Relaxed structures: In0.375Ga0.625As/Al0.375Ga0.625As0.5Sb0.5 on In0.125Al0.875As(001)

Each layer is strained to the substrate's lattice, and an alloy is one quasirandom cell.

Bulk Al0.375Ga0.625As0.5Sb0.5, strained in its (001) plane (6 Al, 8 As, 10 Ga and 8 Sb atoms), relaxed in r2SCAN+rVV10:
32
Lattice="8.0865 0 0 0 8.0865 0 0 0 12.0904" pbc="T T T"
Al 4.148 4.05 0.644
Ga 7.979 4.156 0.747
Ga 4.05 8.077 0.745
Al 8.082 7.979 0.857
Sb 2.044 4.075 2.219
As 6.02 4.083 2.208
As 2.058 8.034 2.202
As 6.03 8.054 2.209
Al 6.052 2.023 3.553
Al 2.021 1.886 3.664
Al 5.958 6.073 3.664
Ga 2.131 6.167 3.787
Sb 8.045 1.972 5.242
As 4.089 6.109 5.239
Sb 8.059 6.105 5.242
Sb 4.073 1.996 5.254
Ga 4.044 4.161 6.698
Al 0.012 4.038 6.806
Ga 4.14 7.986 6.809
Ga 7.975 8.081 6.921
Sb 2.07 4.082 8.382
Sb 6.028 4.072 8.364
As 6.022 8.046 8.368
Sb 2.049 8.057 8.371
Ga 5.964 1.915 9.82
Ga 2.145 2.022 9.936
Ga 6.057 6.162 9.922
Ga 2.022 6.076 10.038
As 4.091 1.988 11.389
Sb 8.062 1.998 11.377
As 4.078 6.098 11.383
As 8.046 6.109 11.384

A superlattice of the two layers (11 Al, 36 As, 28 Ga, 9 In and 12 Sb atoms), relaxed in r2SCAN:
96
Lattice="8.0865 0 0 0 8.0865 0 0 0 35.8681" pbc="T T T"
Ga 4.041 4.162 0.618
Ga 0.006 4.111 0.688
Ga 4.064 7.965 0.669
In 8.065 8.05 0.813
As 2.043 4.155 2.06
As 6.047 4.158 2.058
As 2.165 7.971 2.201
As 5.917 7.971 2.243
In 2.091 2.062 3.621
In 6 2.076 3.632
Ga 2.064 6.018 3.652
Ga 6.024 6.007 3.666
As 0.004 6.051 5.002
As 0.005 2.014 5.14
As 4.041 5.947 5.137
As 4.042 2.132 5.314
In 0.002 4.069 6.697
Ga 4.041 4.083 6.729
In 0 8.042 6.698
In 4.044 8.042 6.715
As 2.12 4.061 8.223
As 5.967 4.061 8.224
As 2.02 8.083 8.338
As 6.068 8.083 8.339
Ga 2.057 2.066 9.672
Ga 6.029 2.065 9.676
Ga 2.056 6.034 9.665
Ga 6.03 6.036 9.669
As 0.002 2.147 11.028
As 0.003 5.959 10.983
As 4.04 6.061 11.109
As 4.04 2.03 11.15
Ga 0 4.085 12.522
Ga 4.044 4.073 12.545
In 0.014 8.07 12.479
Ga 4.034 8.061 12.534
As 2.015 4.128 13.941
As 6.072 4.125 13.938
As 2.102 8.007 14.018
As 5.989 8.005 13.975
Ga 6.052 6.067 15.435
In 2.02 2.046 15.507
In 6.067 2.021 15.478
Ga 2.035 6.046 15.467
As 4.06 6.051 16.889
As 8.07 6.082 16.868
As 4.057 2.015 17.096
As 8.074 2.013 17.117
Al 4.128 4.083 18.356
Ga 8.018 4.12 18.366
Ga 4.048 8.028 18.386
Al 8.08 8.02 18.412
As 6.056 4.091 19.837
As 2.034 8.01 19.813
As 6.051 8.034 19.815
Sb 2.031 4.081 19.905
Al 6.055 2.012 21.16
Al 2.019 1.858 21.287
Al 5.987 6.073 21.295
Ga 2.105 6.18 21.438
Sb 4.077 1.991 22.868
Sb 8.04 1.959 22.861
As 4.094 6.114 22.851
Sb 8.053 6.105 22.904
Ga 4.045 4.163 24.313
Al 0.015 4.019 24.436
Ga 4.139 7.985 24.43
Ga 7.967 0 24.561
Sb 2.074 4.081 26.008
Sb 6.027 4.069 25.988
As 6.015 8.043 25.996
Sb 2.047 8.056 25.995
Ga 5.963 1.909 27.442
Ga 6.058 6.161 27.55
Ga 2.144 2.018 27.56
Ga 2.017 6.078 27.667
As 4.093 1.977 29.002
Sb 8.059 1.995 29.003
As 4.078 6.106 29.006
As 8.042 6.114 29.024
Al 4.154 4.042 30.323
Ga 7.967 4.151 30.467
Ga 4.048 8.083 30.471
Al 8.079 7.987 30.591
Sb 2.064 4.055 31.884
As 5.994 4.074 31.916
As 2.059 8.039 31.941
As 6.023 8.065 31.949
Al 6.035 2.036 33.303
Al 2.031 1.915 33.386
Al 5.927 6.061 33.373
Ga 2.159 6.121 33.464
Sb 8.071 6.039 34.853
Sb 4.057 2 35.02
Sb 8.056 2.077 34.952
As 4.073 6.084 34.973
